Relaxed structures: P42/mnm ZnF2(110) on P-4m2 InGaSb2(100) [zincblende (110)]

4 cells of ZnF2(110) on 3 of InGaSb2(100), with [001] along [001]; the film is strained by +2.0% and +0.7% in the plane and −0.8% along its normal. The learned potential PET-MAD placed the film on the substrate, for up to three pairs of terminations. DFT then relaxed up to 6 Å on each side of the interface, with the rest of the substrate held and the rest of the film rigid, and the same atoms of each slab alone.

The interface (96 F, 15 Ga, 15 In, 30 Sb and 48 Zn atoms), relaxed in r2SCAN+rVV10:
204
Lattice="0 6.3882 0 -13.3339 0 0 0 0 56" pbc="T T F"
Sb -11.119 4.46 7.492
Sb -6.674 4.46 7.492
Sb -2.229 4.46 7.492
In -8.896 5.939 8.242
In -4.452 5.939 8.242
In -0.007 5.939 8.242
Sb -13.331 1.752 9.934
Sb -8.886 1.752 9.934
Sb -4.441 1.752 9.934
Ga -11.106 3.246 9.874
Ga -6.662 3.246 9.874
Ga -2.217 3.246 9.874
In -8.889 0 12.152
In -4.445 0 12.152
In 0 0 12.152
Sb -11.112 4.681 12.152
Sb -6.667 4.681 12.152
Sb -2.222 4.681 12.152
Sb -8.889 1.708 14.374
Sb -4.445 1.708 14.374
Sb 0 1.708 14.374
Ga -11.112 3.194 14.374
Ga -6.667 3.194 14.374
Ga -2.222 3.194 14.374
In -8.889 0 16.596
In -4.445 0 16.596
In 0 0 16.596
Sb -11.112 4.681 16.596
Sb -6.667 4.681 16.596
Sb -2.222 4.681 16.596
Sb -8.889 1.708 18.819
Sb -4.445 1.708 18.819
Sb 0 1.708 18.819
Ga -11.112 3.194 18.819
Ga -6.667 3.194 18.819
Ga -2.222 3.194 18.819
In -8.889 0 21.041
In -4.445 0 21.041
In 0 0 21.041
Sb -11.112 4.681 21.041
Sb -6.667 4.681 21.041
Sb -2.222 4.681 21.041
Sb -4.481 1.743 23.212
Ga -6.774 3.13 23.179
Ga -2.216 3.165 23.225
Sb -9.014 1.676 23.327
Ga -11.193 3.241 23.324
Sb -0.022 1.638 23.377
Sb -6.83 4.827 25.217
Sb -2.297 4.686 25.415
In -4.519 6.376 25.383
In -9.062 0.063 25.675
Sb -11.218 4.626 25.673
In -0.086 0.016 25.754
Ga -6.792 2.882 26.895
Ga -2.529 2.76 27.196
Sb -4.776 1.502 27.701
Ga -11.205 2.878 27.795
Sb -8.789 1.611 28.043
Sb -0.317 1.595 28.139
F -11.079 3.869 29.515
F -11.03 0.828 29.799
F -4.247 4.013 29.75
F -3.67 0.783 30.015
F -6.412 5.654 30.72
Zn -1.055 0.824 30.783
Zn -7.763 0.86 30.767
F -6.412 2.455 30.768
F -12.988 5.54 30.819
F -8.953 5.511 30.783
Zn -4.277 2.428 30.945
Zn -10.986 5.588 30.877
Zn -4.277 5.579 30.943
F -2.189 2.546 31.038
Zn -7.577 4.053 31.048
F -2.158 5.497 31.019
Zn -10.979 2.368 31.08
F -12.967 2.465 31.114
F -8.969 2.556 31.061
Zn -0.877 4.013 31.128
F -10.995 4.064 32.208
F -10.93 0.746 32.298
F -4.544 0.834 32.283
F -4.455 4.022 32.275
F -7.713 0.811 32.844
F -1.011 0.807 32.885
F -7.628 4.046 32.985
F -0.959 4.03 33.066
Zn -4.394 0.83 34.239
F -12.329 2.416 34.224
F -9.717 2.438 34.213
Zn -7.707 2.405 34.222
F -3.064 2.42 34.215
Zn -1.037 2.392 34.229
Zn -11.045 4.028 34.236
Zn -7.699 5.643 34.25
F -3.07 5.625 34.221
Zn -11.025 0.814 34.258
F -5.706 2.429 34.283
Zn -4.384 4.022 34.251
F -12.341 5.618 34.257
F -9.71 5.597 34.264
F -5.696 5.619 34.294
Zn -1.047 5.646 34.251
F -7.713 0.828 35.525
F -1.046 0.828 35.525
F -7.713 4.022 35.525
F -1.046 4.022 35.525
F -11.045 0.829 36.23
F -4.378 0.829 36.23
F -11.045 4.023 36.23
F -4.378 4.023 36.23
Zn -7.714 0.827 37.52
Zn -1.047 0.827 37.52
F -13.07 2.431 37.521
Zn -11.048 2.427 37.52
F -9.023 2.416 37.518
F -6.403 2.431 37.521
Zn -4.381 2.427 37.52
F -2.356 2.416 37.518
Zn -7.714 4.021 37.52
Zn -1.047 4.021 37.52
F -13.07 5.625 37.521
Zn -11.048 5.621 37.52
F -9.023 5.61 37.518
F -6.403 5.625 37.521
Zn -4.381 5.621 37.52
F -2.356 5.61 37.518
F -11.046 0.828 38.809
F -4.379 0.828 38.809
F -11.046 4.022 38.809
F -4.379 4.022 38.809
F -7.711 0.829 39.515
F -1.044 0.829 39.515
F -7.711 4.023 39.515
F -1.044 4.023 39.515
Zn -11.047 0.827 40.804
Zn -4.38 0.827 40.804
F -12.357 2.416 40.802
F -9.737 2.431 40.806
Zn -7.714 2.427 40.804
F -5.69 2.416 40.802
F -3.07 2.431 40.806
Zn -1.047 2.427 40.804
Zn -11.047 4.021 40.804
Zn -4.38 4.021 40.804
F -12.357 5.61 40.802
F -9.737 5.625 40.806
Zn -7.714 5.621 40.804
F -5.69 5.61 40.802
F -3.07 5.625 40.806
Zn -1.047 5.621 40.804
F -7.713 0.828 42.093
F -1.046 0.828 42.093
F -7.713 4.022 42.093
F -1.046 4.022 42.093
F -11.045 0.829 42.799
F -4.378 0.829 42.799
F -11.045 4.023 42.799
F -4.378 4.023 42.799
Zn -11.047 2.425 44.044
Zn -4.38 2.425 44.044
Zn -11.047 5.619 44.044
Zn -4.38 5.619 44.044
Zn -7.713 0.828 44.12
Zn -1.046 0.828 44.12
F -13.065 2.424 44.077
F -9.03 2.425 44.073
F -6.398 2.424 44.077
F -2.363 2.425 44.073
Zn -7.713 4.022 44.12
Zn -1.046 4.022 44.12
F -13.065 5.618 44.077
F -9.03 5.619 44.073
F -6.398 5.618 44.077
F -2.363 5.619 44.073
F -11.04 0.826 45.34
F -4.373 0.826 45.34
F -11.04 4.02 45.34
F -4.373 4.02 45.34
F -7.711 0.828 46.099
F -1.044 0.828 46.099
F -7.711 4.022 46.099
F -1.044 4.022 46.099
Zn -11.041 0.829 47.297
Zn -4.374 0.829 47.297
Zn -11.041 4.023 47.297
Zn -4.374 4.023 47.297
F -12.268 2.426 47.495
F -9.817 2.425 47.495
Zn -7.709 2.423 47.527
F -5.601 2.426 47.495
F -3.15 2.425 47.495
Zn -1.042 2.423 47.527
F -12.268 5.62 47.495
F -9.817 5.619 47.495
Zn -7.709 5.617 47.527
F -5.601 5.62 47.495
F -3.15 5.619 47.495
Zn -1.042 5.617 47.527
F -7.708 0.826 48.637
F -1.041 0.826 48.637
F -7.708 4.02 48.637
F -1.041 4.02 48.637

The strained slab of P42/mnm ZnF2(110) alone (96 F and 48 Zn atoms), relaxed in r2SCAN+rVV10:
144
Lattice="0 6.3882 0 -13.3339 0 0 0 0 32" pbc="T T F"
F -11.089 1.063 6.539
F -4.421 1.063 6.539
F -11.088 4.257 6.539
F -4.421 4.257 6.539
Zn -11.09 2.66 7.64
Zn -4.423 2.66 7.64
Zn -11.09 5.854 7.64
Zn -4.423 5.854 7.64
F -13.195 2.66 7.669
F -8.985 2.66 7.673
F -6.528 2.66 7.67
F -2.318 2.66 7.673
F -13.195 5.854 7.669
F -8.985 5.854 7.673
F -6.528 5.854 7.67
F -2.318 5.854 7.673
Zn -7.756 1.063 7.876
Zn -1.089 1.063 7.875
Zn -7.756 4.257 7.876
Zn -1.089 4.257 7.875
F -11.092 1.064 9.067
F -4.426 1.064 9.067
F -11.092 4.258 9.067
F -4.426 4.258 9.067
F -7.756 1.063 9.822
F -1.089 1.063 9.822
F -7.756 4.257 9.822
F -1.089 4.257 9.822
Zn -11.091 1.064 11.045
Zn -4.424 1.064 11.045
Zn -11.091 4.258 11.045
Zn -4.424 4.258 11.045
F -12.41 2.661 11.086
F -9.772 2.661 11.084
Zn -7.758 2.661 11.123
F -5.743 2.661 11.086
F -3.105 2.661 11.084
Zn -1.091 2.661 11.122
F -12.41 5.855 11.086
F -9.772 5.855 11.084
Zn -7.758 5.855 11.123
F -5.743 5.855 11.086
F -3.105 5.855 11.084
Zn -1.091 5.855 11.122
F -7.759 1.064 12.365
F -1.092 1.064 12.365
F -7.759 4.258 12.365
F -1.092 4.258 12.365
F -11.091 1.065 13.071
F -4.424 1.065 13.071
F -11.091 4.259 13.071
F -4.424 4.259 13.071
Zn -7.76 1.063 14.36
Zn -1.093 1.063 14.36
F -13.116 2.667 14.362
Zn -11.094 2.663 14.36
F -9.069 2.652 14.358
F -6.449 2.667 14.362
Zn -4.427 2.663 14.36
F -2.402 2.652 14.358
Zn -7.76 4.257 14.36
Zn -1.093 4.257 14.36
F -9.069 5.846 14.358
F -2.402 5.846 14.358
F -13.116 5.861 14.362
Zn -11.094 5.857 14.36
F -6.449 5.861 14.362
Zn -4.427 5.857 14.36
F -11.092 1.064 15.649
F -4.425 1.064 15.649
F -11.092 4.258 15.649
F -4.425 4.258 15.649
F -7.757 1.065 16.355
F -1.09 1.065 16.355
F -7.757 4.259 16.355
F -1.09 4.259 16.355
Zn -11.094 1.063 17.645
Zn -4.427 1.063 17.645
F -12.403 2.652 17.643
F -9.783 2.667 17.646
Zn -7.76 2.663 17.645
F -5.736 2.652 17.643
F -3.116 2.667 17.646
Zn -1.093 2.663 17.645
Zn -11.094 4.257 17.645
Zn -4.427 4.257 17.645
F -12.403 5.846 17.643
F -5.736 5.846 17.643
F -9.783 5.861 17.646
Zn -7.76 5.857 17.645
F -3.116 5.861 17.646
Zn -1.093 5.857 17.645
F -7.759 1.064 18.933
F -1.092 1.064 18.933
F -7.759 4.258 18.933
F -1.092 4.258 18.933
F -11.091 1.065 19.639
F -4.424 1.065 19.639
F -11.091 4.259 19.639
F -4.424 4.259 19.639
F -13.111 2.66 20.917
Zn -11.094 2.661 20.884
F -9.076 2.66 20.913
F -6.444 2.66 20.917
Zn -4.427 2.661 20.884
F -2.409 2.66 20.913
F -13.111 5.854 20.917
Zn -11.094 5.855 20.884
F -9.076 5.855 20.913
F -6.444 5.854 20.917
Zn -4.427 5.855 20.884
F -2.409 5.855 20.913
Zn -7.76 1.063 20.96
Zn -1.093 1.063 20.96
Zn -7.76 4.258 20.96
Zn -1.093 4.258 20.96
F -11.086 1.062 22.18
F -4.419 1.062 22.18
F -11.086 4.256 22.18
F -4.419 4.256 22.18
F -7.758 1.064 22.94
F -1.091 1.064 22.94
F -7.758 4.258 22.94
F -1.091 4.258 22.94
Zn -11.087 1.065 24.138
Zn -4.42 1.065 24.138
Zn -11.087 4.259 24.138
Zn -4.42 4.259 24.138
F -12.314 2.662 24.335
F -9.863 2.661 24.336
F -5.647 2.662 24.335
F -3.196 2.661 24.336
F -12.314 5.856 24.335
F -9.863 5.855 24.336
F -5.647 5.856 24.335
F -3.196 5.855 24.336
Zn -7.756 2.659 24.368
Zn -1.089 2.659 24.368
Zn -7.756 5.853 24.368
Zn -1.089 5.853 24.368
F -7.754 1.061 25.477
F -1.087 1.061 25.477
F -7.754 4.255 25.477
F -1.087 4.255 25.477

The interface (96 F, 15 Ga, 15 In, 30 Sb and 48 Zn atoms), relaxed in r2SCAN+rVV10:
204
Lattice="0 6.3882 0 -13.3339 0 0 0 0 56" pbc="T T F"
Sb -8.892 1.559 7.359
Sb -4.447 1.559 7.359
Sb -0.003 1.559 7.359
Ga -11.115 2.757 8.22
Ga -6.67 2.757 8.22
Ga -2.225 2.757 8.22
In -13.331 0.079 9.792
In -8.887 0.079 9.792
In -4.442 0.079 9.792
Sb -11.112 4.736 9.953
Sb -6.668 4.736 9.953
Sb -2.223 4.736 9.953
Sb -8.889 1.708 12.12
Sb -4.445 1.708 12.12
Sb 0 1.708 12.12
Ga -11.112 3.194 12.12
Ga -6.667 3.194 12.12
Ga -2.222 3.194 12.12
In -8.889 0 14.342
In -4.445 0 14.342
In 0 0 14.342
Sb -11.112 4.681 14.342
Sb -6.667 4.681 14.342
Sb -2.222 4.681 14.342
Sb -8.889 1.708 16.565
Sb -4.445 1.708 16.565
Sb 0 1.708 16.565
Ga -11.112 3.194 16.565
Ga -6.667 3.194 16.565
Ga -2.222 3.194 16.565
In -8.889 0 18.787
In -4.445 0 18.787
In 0 0 18.787
Sb -11.112 4.681 18.787
Sb -6.667 4.681 18.787
Sb -2.222 4.681 18.787
Sb -8.889 1.708 21.009
Sb -4.445 1.708 21.009
Sb 0 1.708 21.009
Ga -11.112 3.194 21.009
Ga -6.667 3.194 21.009
Ga -2.222 3.194 21.009
Sb -11.188 4.738 23.157
Sb -6.581 4.735 23.162
In -8.883 6.319 23.166
In -4.354 0.07 23.306
In -0.085 0.068 23.304
Sb -2.22 4.622 23.346
Sb -8.883 1.875 25.2
Ga -11.152 3.26 25.343
Ga -6.616 3.261 25.355
Sb -13.327 1.72 25.61
Sb -4.437 1.722 25.616
Ga -2.214 3.242 25.72
In -8.882 6.125 26.849
In -13.107 6.072 27.574
In -4.643 6.069 27.577
Sb -10.868 4.427 27.67
Sb -6.893 4.435 27.682
Sb -2.207 4.671 28.06
F -12.384 0.568 29.59
F -5.338 0.569 29.593
F -12.565 3.809 29.819
F -5.165 3.811 29.817
F -10.123 2.197 30.696
F -7.592 2.196 30.701
Zn -2.19 3.82 30.7
Zn -12.233 2.198 30.845
Zn -5.484 2.2 30.847
Zn -8.855 3.822 30.847
F -10.121 5.452 30.795
F -7.592 5.455 30.806
F -3.446 2.139 30.901
F -0.939 2.138 30.904
Zn -8.859 0.64 30.983
Zn -12.217 5.387 30.953
Zn -5.499 5.387 30.958
Zn -2.193 0.615 31.072
F -3.479 5.494 31.075
F -0.906 5.494 31.073
F -12.075 0.647 32.168
F -5.634 0.648 32.171
F -12.022 3.788 32.241
F -5.687 3.787 32.243
F -8.858 3.812 32.844
F -2.188 3.799 32.841
F -8.859 0.642 32.921
F -2.189 0.643 33.015
Zn -12.187 0.633 34.184
Zn -5.522 0.634 34.185
F -10.857 2.213 34.226
Zn -8.855 2.237 34.219
F -6.854 2.213 34.23
F -4.228 2.226 34.178
F -0.148 2.226 34.177
Zn -2.188 2.256 34.199
Zn -12.173 3.819 34.198
Zn -5.536 3.819 34.199
F -10.858 5.434 34.199
Zn -8.855 5.412 34.205
F -6.851 5.434 34.201
F -4.228 5.419 34.16
Zn -2.188 5.386 34.167
F -0.149 5.419 34.16
F -8.855 0.63 35.475
F -2.188 0.63 35.475
F -8.855 3.824 35.475
F -2.188 3.824 35.475
F -12.187 0.631 36.18
F -5.52 0.631 36.18
F -12.187 3.825 36.18
F -5.52 3.825 36.18
Zn -8.857 0.629 37.47
Zn -2.19 0.629 37.47
Zn -12.19 2.229 37.47
F -10.166 2.218 37.468
F -7.546 2.233 37.471
Zn -5.523 2.229 37.47
F -3.499 2.218 37.468
F -0.879 2.233 37.471
Zn -8.857 3.823 37.47
Zn -2.19 3.823 37.47
Zn -12.19 5.423 37.47
F -10.166 5.412 37.468
F -7.546 5.428 37.471
Zn -5.523 5.423 37.47
F -3.499 5.412 37.468
F -0.879 5.428 37.471
F -12.189 0.63 38.759
F -5.522 0.63 38.759
F -12.189 3.824 38.759
F -5.522 3.824 38.759
F -8.854 0.631 39.465
F -2.187 0.631 39.465
F -8.854 3.825 39.465
F -2.187 3.825 39.465
Zn -12.19 0.629 40.754
Zn -5.523 0.629 40.754
F -10.879 2.233 40.756
Zn -8.857 2.229 40.754
F -6.832 2.218 40.752
F -4.212 2.233 40.756
Zn -2.19 2.229 40.754
F -0.165 2.218 40.752
Zn -12.19 3.823 40.754
Zn -5.523 3.823 40.754
F -10.879 5.428 40.756
Zn -8.857 5.423 40.754
F -6.832 5.412 40.752
F -4.212 5.428 40.756
Zn -2.19 5.423 40.754
F -0.165 5.412 40.752
F -8.855 0.63 42.043
F -2.188 0.63 42.043
F -8.855 3.824 42.043
F -2.188 3.824 42.043
F -12.187 0.631 42.749
F -5.52 0.631 42.749
F -12.187 3.825 42.749
F -5.52 3.825 42.749
Zn -12.19 2.227 43.994
F -10.173 2.227 44.023
F -7.541 2.226 44.027
Zn -5.523 2.227 43.994
F -3.506 2.227 44.023
F -0.874 2.226 44.027
Zn -12.19 5.421 43.994
F -10.173 5.421 44.023
F -7.541 5.42 44.027
Zn -5.523 5.421 43.994
F -3.506 5.421 44.023
F -0.874 5.42 44.027
Zn -8.856 0.63 44.07
Zn -2.189 0.63 44.07
Zn -8.856 3.824 44.07
Zn -2.189 3.824 44.07
F -12.183 0.628 45.29
F -5.516 0.628 45.29
F -12.183 3.822 45.29
F -5.516 3.822 45.29
F -8.854 0.63 46.05
F -2.187 0.63 46.05
F -8.854 3.824 46.05
F -2.187 3.824 46.05
Zn -12.184 0.631 47.247
Zn -5.517 0.631 47.247
Zn -12.184 3.825 47.247
Zn -5.517 3.825 47.247
F -10.96 2.227 47.446
F -6.744 2.228 47.445
F -4.293 2.227 47.446
F -0.076 2.228 47.445
F -10.96 5.421 47.446
F -6.744 5.422 47.445
F -4.293 5.421 47.446
F -0.076 5.422 47.445
Zn -8.852 2.225 47.477
Zn -2.185 2.225 47.477
Zn -8.852 5.42 47.477
Zn -2.185 5.42 47.477
F -8.85 0.628 48.587
F -2.183 0.628 48.587
F -8.85 3.822 48.587
F -2.183 3.822 48.587
